Relaxed surfaces of Ta19O20 (Cmmm)

Miller indices refer to the conventional cell with roughly a = 4.2 Å, b = 54.9 Å, c = 4.2 Å. A slab's termination, or an adsorbate's site, needn't be the most stable one. Unless it was free, the lattice is the bulk crystal's, which may come from another functional.

A (010) slab (20 O and 19 Ta atoms), relaxed in r2SCAN:
39
Lattice="4.1859 0 0 0 4.2054 0 0 0 40.3184" pbc="T T F"
O 0 0 7.524
O 2.093 2.103 7.522
Ta 0 2.103 7.663
Ta 0 0 9.561
Ta 2.093 2.103 9.564
O 2.093 0 9.715
O 0 0 11.729
O 2.093 2.103 11.728
Ta 0 2.103 11.785
Ta 0 0 13.828
Ta 2.093 2.103 13.829
O 2.093 0 13.866
O 0 0 15.941
O 2.093 2.103 15.941
Ta 0 2.103 15.964
Ta 0 0 18.052
O 2.093 0 18.062
Ta 2.093 2.103 18.052
O 0 0 20.159
Ta 0 2.103 20.159
O 2.093 2.103 20.159
Ta 0 0 22.266
O 2.093 0 22.257
Ta 2.093 2.103 22.267
O 0 0 24.377
Ta 0 2.103 24.354
O 2.093 2.103 24.377
Ta 0 0 26.49
O 2.093 0 26.452
Ta 2.093 2.103 26.49
Ta 0 2.103 28.534
O 0 0 28.589
O 2.093 2.103 28.59
O 2.093 0 30.604
Ta 0 0 30.757
Ta 2.093 2.103 30.755
Ta 0 2.103 32.656
O 0 0 32.795
O 2.093 2.103 32.796

A (001) slab (60 O and 57 Ta atoms), relaxed in r2SCAN with the first 39 atoms held:
117
Lattice="4.2054 0 0 2.1027 27.4629 0 0 0 25.3648" pbc="T T F"
Ta 0 0 11.636
O 2.103 0 11.636
Ta 2.103 2.109 11.636
O 2.103 4.22 11.636
Ta 4.205 4.201 11.636
Ta 2.103 6.332 11.636
O 2.103 8.443 11.636
Ta 4.205 8.382 11.636
Ta 2.103 10.59 11.636
Ta 4.205 12.502 11.636
O 2.103 12.709 11.636
O 4.205 14.754 11.636
Ta 2.103 14.961 11.636
Ta 4.205 16.873 11.636
O 4.205 19.02 11.636
Ta 2.103 19.081 11.636
Ta 4.205 21.131 11.636
O 4.205 23.243 11.636
Ta 2.103 23.262 11.636
Ta 4.205 25.354 11.636
O 0 0 13.729
O 2.103 2.098 13.729
Ta 4.205 2.107 13.729
O 4.205 4.217 13.729
O 2.103 6.304 13.729
Ta 4.205 6.329 13.729
O 4.205 8.422 13.729
O 2.103 10.443 13.729
Ta 4.205 10.576 13.729
O 4.205 12.597 13.729
O 2.103 14.866 13.729
Ta 2.103 16.887 13.729
O 4.205 17.02 13.729
O 2.103 19.041 13.729
Ta 2.103 21.134 13.729
O 4.205 21.159 13.729
O 2.103 23.246 13.729
Ta 2.103 25.356 13.729
O 4.205 25.365 13.729
O 2.103 0 7.161
O 2.103 4.221 7.156
O 2.103 8.456 7.16
O 2.103 12.723 7.214
O 4.205 14.74 7.214
O 4.205 19.007 7.16
O 4.205 23.241 7.156
Ta 0 0 7.476
Ta 2.103 2.108 7.474
Ta 4.205 4.213 7.479
Ta 2.103 6.337 7.471
Ta 4.205 8.417 7.488
Ta 2.103 10.57 7.503
Ta 4.205 16.893 7.503
Ta 2.103 19.046 7.488
Ta 4.205 21.126 7.471
Ta 2.103 23.25 7.479
Ta 4.205 25.355 7.474
Ta 4.205 12.483 7.595
Ta 2.103 14.98 7.595
Ta 4.205 2.11 9.417
Ta 4.205 6.322 9.414
Ta 2.103 21.141 9.414
Ta 2.103 25.353 9.417
O 0 0 9.523
O 2.103 2.105 9.526
O 4.205 4.217 9.525
O 2.103 6.319 9.524
O 4.205 8.425 9.525
O 2.103 10.431 9.538
Ta 4.205 10.549 9.484
O 4.205 12.632 9.543
O 2.103 14.83 9.543
Ta 2.103 16.913 9.484
O 4.205 17.032 9.538
O 2.103 19.038 9.525
O 4.205 21.144 9.524
O 2.103 23.245 9.525
O 4.205 25.358 9.526
O 2.103 0 15.755
O 2.103 4.195 15.75
O 2.103 8.399 15.751
O 2.103 12.684 15.804
O 4.205 14.778 15.804
O 4.205 19.064 15.751
O 4.205 23.268 15.75
Ta 0 0 15.901
Ta 2.103 2.099 15.901
Ta 4.205 4.185 15.895
Ta 2.103 6.299 15.9
Ta 4.205 8.352 15.885
Ta 2.103 10.548 15.87
Ta 4.205 12.49 15.866
Ta 2.103 14.973 15.866
Ta 4.205 16.915 15.87
Ta 2.103 19.111 15.885
Ta 4.205 21.164 15.9
Ta 2.103 23.278 15.895
Ta 4.205 25.364 15.901
Ta 4.205 2.101 17.801
Ta 4.205 6.307 17.799
Ta 4.205 10.53 17.794
O 4.205 12.43 17.838
O 2.103 15.032 17.838
Ta 2.103 16.933 17.794
Ta 2.103 21.156 17.799
Ta 2.103 25.362 17.801
O 0 0 17.939
O 2.103 2.092 17.936
O 4.205 4.176 17.932
O 2.103 6.266 17.932
O 4.205 8.328 17.925
O 2.103 10.42 17.895
O 4.205 17.043 17.895
O 2.103 19.135 17.925
O 4.205 21.197 17.932
O 2.103 23.287 17.932
O 4.205 25.371 17.936

A (110) slab (60 O and 57 Ta atoms), relaxed in r2SCAN with the first 42 atoms held:
117
Lattice="4.1859 0 0 0 27.5433 0 0 0 27.3147" pbc="T T F"
O 0 15.353 11.478
O 2.093 13.203 11.643
Ta 0 13.107 11.65
Ta 2.093 11.187 11.797
Ta 0 8.999 11.965
O 2.093 9.04 11.962
Ta 2.093 6.953 12.122
Ta 0 4.83 12.284
O 2.093 4.846 12.283
Ta 2.093 2.743 12.444
Ta 0 0.642 12.605
O 2.093 0.642 12.605
Ta 2.093 26.084 12.766
Ta 0 23.997 12.925
O 2.093 23.981 12.927
Ta 2.093 21.875 13.088
Ta 0 19.828 13.245
O 2.093 19.788 13.248
Ta 2.093 17.641 13.412
O 2.093 15.625 13.566
Ta 0 15.72 13.559
O 0 13.475 13.731
O 2.093 11.215 13.904
Ta 0 11.361 13.893
O 0 9.221 14.057
Ta 0 7.116 14.218
O 2.093 7.088 14.22
O 0 5.01 14.379
Ta 0 2.905 14.54
O 2.093 2.895 14.541
O 0 0.803 14.701
Ta 0 26.243 14.862
O 2.093 26.254 14.862
O 0 24.139 15.023
Ta 0 22.033 15.185
O 2.093 22.06 15.183
O 0 19.927 15.346
Ta 0 17.787 15.51
O 2.093 17.933 15.499
O 0 15.674 15.672
Ta 0 13.428 15.843
O 2.093 13.524 15.836
O 2.093 12.798 7.162
O 2.093 8.691 7.487
Ta 0 12.842 7.59
Ta 2.093 10.825 7.694
O 2.093 4.505 7.809
Ta 0 8.704 7.817
Ta 2.093 6.632 7.973
O 2.093 0.301 8.13
Ta 0 4.526 8.141
Ta 2.093 2.429 8.288
Ta 0 0.324 8.459
O 2.093 23.64 8.455
Ta 2.093 25.766 8.609
O 2.093 19.45 8.751
Ta 0 23.676 8.785
Ta 2.093 21.56 8.936
Ta 0 19.49 9.105
O 2.093 15.352 9.215
Ta 0 15.434 9.348
Ta 2.093 17.377 9.282
O 0 13.164 9.542
Ta 0 11.013 9.619
O 2.093 10.862 9.725
Ta 0 6.777 9.929
O 0 8.891 9.852
O 2.093 6.77 10.019
Ta 0 2.573 10.23
O 0 4.682 10.178
O 2.093 2.581 10.339
O 0 0.481 10.499
Ta 0 25.916 10.554
O 2.093 25.925 10.661
O 0 23.819 10.822
Ta 0 21.707 10.877
O 2.093 21.743 10.981
O 0 19.612 11.139
Ta 0 17.464 11.257
O 2.093 17.623 11.298
O 2.093 9.345 16.083
Ta 2.093 11.505 16.053
Ta 0 9.342 16.235
O 2.093 5.159 16.401
Ta 2.093 7.274 16.388
Ta 0 5.165 16.549
O 2.093 0.97 16.723
Ta 2.093 3.077 16.706
Ta 0 0.981 16.866
O 2.093 24.327 17.037
Ta 2.093 26.43 17.026
Ta 0 24.345 17.183
Ta 2.093 22.238 17.348
O 2.093 20.142 17.355
Ta 0 20.177 17.491
Ta 2.093 17.983 17.66
O 2.093 15.951 17.758
O 0 13.718 17.855
Ta 0 15.976 17.891
Ta 0 11.686 17.959
O 2.093 11.602 18.094
Ta 0 7.439 18.286
O 0 9.506 18.251
O 2.093 7.415 18.424
Ta 0 3.227 18.604
O 0 5.322 18.576
O 2.093 3.231 18.741
O 0 1.14 18.897
Ta 0 26.571 18.924
O 2.093 26.592 19.06
Ta 0 22.373 19.242
O 0 24.512 19.212
O 2.093 22.426 19.375
O 0 20.368 19.522
Ta 0 18.174 19.566
O 2.093 18.291 19.669
O 0 16.262 19.812

A (110) slab (60 O and 57 Ta atoms), relaxed in r2SCAN with the first 42 atoms held:
117
Lattice="4.1859 0 0 0 27.5433 0 0 0 27.3266" pbc="T T F"
O 2.093 10.894 11.49
Ta 0 11.04 11.479
O 0 8.9 11.643
Ta 0 6.795 11.804
O 2.093 6.767 11.806
O 0 4.689 11.966
Ta 0 2.584 12.127
O 2.093 2.574 12.127
O 0 0.482 12.288
Ta 0 25.922 12.449
O 2.093 25.933 12.448
O 0 23.818 12.61
Ta 0 21.712 12.771
O 2.093 21.739 12.769
O 0 19.606 12.932
Ta 0 17.466 13.096
O 2.093 17.612 13.085
O 0 15.353 13.258
Ta 0 13.107 13.43
O 2.093 13.203 13.423
Ta 2.093 11.187 13.577
Ta 0 8.999 13.744
O 2.093 9.04 13.741
Ta 2.093 6.953 13.901
Ta 0 4.83 14.064
O 2.093 4.846 14.062
Ta 2.093 2.743 14.223
Ta 0 0.642 14.384
O 2.093 0.642 14.384
Ta 2.093 26.084 14.545
Ta 0 23.997 14.705
O 2.093 23.981 14.706
Ta 2.093 21.875 14.867
Ta 0 19.828 15.024
O 2.093 19.788 15.027
Ta 2.093 17.641 15.192
O 2.093 15.625 15.346
Ta 0 15.72 15.339
O 0 13.475 15.511
O 2.093 11.215 15.684
Ta 0 11.361 15.672
O 0 9.221 15.836
O 0 8.308 7.477
O 2.093 6.318 7.625
Ta 0 6.369 7.733
O 0 4.247 7.776
O 2.093 2.201 7.941
O 0 0.117 8.098
Ta 0 2.23 8.075
O 2.093 25.581 8.252
O 0 23.493 8.412
Ta 0 25.59 8.388
O 2.093 21.406 8.566
O 0 19.312 8.735
Ta 0 21.391 8.703
O 2.093 17.22 8.887
O 2.093 12.86 8.959
Ta 0 17.155 9.024
O 0 15.089 9.115
Ta 0 12.838 9.329
Ta 0 8.646 9.366
O 2.093 8.766 9.459
Ta 2.093 10.886 9.491
Ta 2.093 6.613 9.635
Ta 0 4.459 9.82
Ta 2.093 2.39 9.969
O 2.093 4.505 9.956
Ta 0 0.285 10.131
O 2.093 0.305 10.274
Ta 2.093 25.742 10.286
Ta 0 23.652 10.442
Ta 2.093 21.55 10.603
O 2.093 23.662 10.59
Ta 0 19.482 10.753
Ta 2.093 17.335 10.934
O 2.093 19.481 10.906
Ta 0 15.416 11.123
O 2.093 15.323 11.203
O 0 13.194 11.288
O 2.093 7.08 16
Ta 0 7.127 16.073
O 0 5.008 16.163
O 2.093 2.9 16.327
Ta 0 2.919 16.446
O 0 0.81 16.487
O 2.093 26.249 16.647
O 0 24.15 16.811
Ta 0 26.261 16.757
O 2.093 22.062 16.97
O 0 19.939 17.141
Ta 0 22.054 17.066
O 2.093 17.968 17.275
Ta 0 17.814 17.359
O 2.093 13.515 17.544
O 0 15.676 17.505
Ta 0 13.446 17.617
Ta 0 9.386 17.911
Ta 2.093 11.505 17.874
Ta 2.093 7.28 18.029
O 2.093 9.345 18.01
Ta 0 5.163 18.199
Ta 2.093 3.072 18.379
Ta 0 0.957 18.527
O 2.093 5.2 18.532
Ta 2.093 26.408 18.7
Ta 0 24.313 18.849
O 2.093 0.992 18.864
Ta 2.093 22.21 19.015
Ta 0 20.137 19.171
O 2.093 24.334 19.173
Ta 2.093 18.034 19.305
Ta 0 16.086 19.471
O 2.093 20.156 19.512
O 0 13.892 19.622
Ta 0 11.905 19.788
O 2.093 16.069 19.85
O 2.093 11.772 19.939

A (021) slab (60 O and 57 Ta atoms), relaxed in r2SCAN with the first 54 atoms held:
117
Lattice="4.2054 0 0 2.1027 27.7801 0 0 0 29.0585" pbc="T T F"
O 2.103 1.128 11.75
Ta 4.205 1.137 11.752
Ta 4.205 16.05 11.907
O 4.205 3.222 12.069
Ta 2.103 18.233 12.24
O 4.205 18.172 12.231
O 2.103 5.286 12.384
Ta 4.205 5.311 12.388
Ta 4.205 20.259 12.549
O 4.205 7.38 12.703
O 4.205 22.347 12.867
Ta 2.103 22.366 12.87
O 2.103 9.378 13.008
Ta 4.205 9.509 13.028
Ta 4.205 24.434 13.185
O 4.205 11.507 13.332
Ta 2.103 26.519 13.503
O 4.205 26.519 13.503
O 2.103 13.75 13.674
Ta 2.103 0.823 13.821
Ta 2.103 15.748 13.979
O 4.205 15.879 13.999
O 2.103 2.91 14.139
Ta 4.205 2.891 14.136
O 2.103 17.877 14.303
Ta 2.103 4.998 14.457
Ta 2.103 19.946 14.619
O 4.205 19.971 14.622
Ta 4.205 7.025 14.766
O 2.103 7.085 14.775
O 2.103 22.035 14.937
Ta 2.103 9.207 15.099
Ta 2.103 24.12 15.255
O 4.205 24.129 15.256
Ta 4.205 11.098 15.387
O 2.103 11.303 15.418
O 2.103 26.203 15.572
O 4.205 13.324 15.726
Ta 2.103 13.529 15.757
O 2.103 0.498 15.888
Ta 4.205 0.506 15.89
Ta 4.205 15.419 16.046
O 4.205 2.592 16.208
O 4.205 17.541 16.369
Ta 2.103 17.602 16.378
O 2.103 4.655 16.522
Ta 4.205 4.68 16.526
Ta 4.205 19.628 16.687
O 4.205 6.749 16.841
Ta 2.103 21.735 17.008
O 4.205 21.716 17.005
O 2.103 8.747 17.146
Ta 4.205 8.878 17.166
Ta 4.205 23.803 17.323
O 4.205 14.896 7.23
Ta 2.103 14.963 7.626
O 4.205 18.953 7.808
Ta 4.205 16.837 7.872
Ta 2.103 18.88 8.129
Ta 4.205 20.948 8.456
O 4.205 23.073 8.451
Ta 2.103 23.007 8.765
Ta 4.205 25.101 9.084
O 4.205 27.225 9.111
Ta 2.103 27.169 9.413
O 2.103 14.365 9.476
Ta 2.103 1.468 9.749
O 2.103 3.589 9.78
Ta 2.103 16.449 9.788
O 4.205 16.573 9.882
Ta 4.205 3.52 10.069
O 2.103 18.545 10.15
Ta 2.103 5.625 10.383
O 2.103 7.758 10.399
Ta 2.103 20.632 10.38
O 4.205 20.616 10.473
Ta 4.205 7.659 10.701
O 2.103 22.694 10.789
Ta 2.103 9.791 11.033
Ta 2.103 24.782 11.004
O 4.205 24.77 11.106
O 2.103 11.926 11.164
Ta 4.205 11.656 11.388
O 2.103 26.843 11.425
O 4.205 13.919 11.524
Ta 2.103 14.169 11.646
O 4.205 10.873 17.422
O 4.205 25.895 17.557
O 2.103 13.285 17.742
Ta 2.103 25.875 17.705
Ta 2.103 0.16 18.032
Ta 2.103 15.173 17.969
O 4.205 15.248 18.082
O 2.103 2.251 18.199
Ta 4.205 2.221 18.344
O 2.103 17.324 18.416
Ta 2.103 19.339 18.59
Ta 2.103 4.303 18.666
O 4.205 19.359 18.719
O 2.103 6.385 18.828
Ta 4.205 6.338 18.963
O 2.103 21.426 19.038
Ta 2.103 23.489 19.231
Ta 2.103 8.504 19.268
O 4.205 23.489 19.356
Ta 4.205 10.416 19.539
O 2.103 10.52 19.491
O 2.103 25.545 19.712
Ta 2.103 27.646 19.91
O 4.205 27.619 20.043
O 4.205 1.901 20.353
Ta 4.205 4.03 20.548
O 2.103 3.968 20.672
O 4.205 6.011 20.974
Ta 4.205 8.213 21.154
O 2.103 8.082 21.258
O 4.205 10.109 21.474

A (021) slab (60 O and 57 Ta atoms), relaxed in r2SCAN with the first 48 atoms held:
117
Lattice="4.2054 0 0 2.1027 27.7801 0 0 0 28.4157" pbc="T T F"
O 2.103 5.286 11.741
Ta 4.205 5.311 11.745
Ta 4.205 20.259 11.906
O 4.205 7.38 12.06
O 4.205 22.347 12.225
Ta 2.103 22.366 12.227
O 2.103 9.378 12.365
Ta 4.205 9.509 12.385
Ta 4.205 24.434 12.543
O 4.205 11.507 12.689
Ta 2.103 26.519 12.86
O 4.205 26.519 12.86
O 2.103 13.75 13.031
Ta 2.103 0.823 13.178
Ta 2.103 15.748 13.336
O 4.205 15.879 13.356
O 2.103 2.91 13.496
Ta 4.205 2.891 13.493
O 2.103 17.877 13.66
Ta 2.103 4.998 13.814
Ta 2.103 19.946 13.976
O 4.205 19.971 13.98
Ta 4.205 7.025 14.123
O 2.103 7.085 14.133
O 2.103 22.035 14.294
Ta 2.103 9.207 14.456
Ta 2.103 24.12 14.612
O 4.205 24.129 14.613
Ta 4.205 11.098 14.744
O 2.103 11.303 14.775
O 2.103 26.203 14.929
O 4.205 13.324 15.083
Ta 2.103 13.529 15.115
O 2.103 0.498 15.246
Ta 4.205 0.506 15.247
Ta 4.205 15.419 15.403
O 4.205 2.592 15.565
O 4.205 17.541 15.726
Ta 2.103 17.602 15.736
O 2.103 4.655 15.879
Ta 4.205 4.68 15.883
Ta 4.205 19.628 16.044
O 4.205 6.749 16.198
Ta 2.103 21.735 16.366
O 4.205 21.716 16.363
O 2.103 8.747 16.503
Ta 4.205 8.878 16.523
Ta 4.205 23.803 16.681
O 4.205 19.035 7.152
Ta 2.103 18.975 7.564
Ta 4.205 20.944 7.841
O 4.205 23.086 7.81
Ta 2.103 23.027 8.12
Ta 4.205 25.087 8.443
O 4.205 27.221 8.44
Ta 2.103 27.16 8.753
O 2.103 14.426 8.984
Ta 2.103 1.476 9.073
O 2.103 3.607 9.106
Ta 2.103 16.298 9.193
O 4.205 16.447 9.197
Ta 4.205 3.553 9.409
O 2.103 18.518 9.492
Ta 2.103 5.638 9.74
O 2.103 7.768 9.748
Ta 2.103 20.616 9.734
O 4.205 20.675 9.859
Ta 4.205 7.667 10.059
O 2.103 22.695 10.142
Ta 2.103 9.795 10.395
Ta 2.103 24.789 10.374
O 2.103 11.928 10.528
O 4.205 24.769 10.466
Ta 4.205 11.673 10.75
O 2.103 26.855 10.777
Ta 4.205 1.168 10.988
O 4.205 13.927 10.958
Ta 2.103 14.165 10.975
O 2.103 1.149 11.097
Ta 4.205 16.086 11.198
O 4.205 3.231 11.418
Ta 2.103 18.21 11.574
O 4.205 18.188 11.573
O 4.205 10.872 16.813
O 4.205 25.893 16.913
O 2.103 13.121 17.095
Ta 2.103 25.879 17.061
Ta 2.103 0.156 17.39
Ta 2.103 15.25 17.537
O 4.205 15.324 17.543
O 2.103 2.249 17.555
Ta 4.205 2.215 17.696
O 2.103 17.305 17.781
Ta 2.103 4.298 18.018
Ta 2.103 19.374 17.955
O 4.205 19.349 18.084
O 2.103 6.394 18.188
Ta 4.205 6.334 18.317
O 2.103 21.425 18.399
Ta 2.103 8.468 18.636
Ta 2.103 23.498 18.588
O 4.205 23.489 18.713
Ta 4.205 10.351 18.932
O 2.103 10.613 18.916
Ta 2.103 12.828 18.972
O 2.103 25.543 19.071
O 4.205 12.537 19.276
Ta 2.103 27.643 19.267
Ta 4.205 14.574 19.427
O 4.205 27.616 19.401
O 4.205 1.897 19.711
Ta 4.205 4.01 19.897
O 2.103 3.959 20.024
O 4.205 5.99 20.336
Ta 4.205 8.151 20.541
O 2.103 8.048 20.627
O 4.205 10.042 20.882
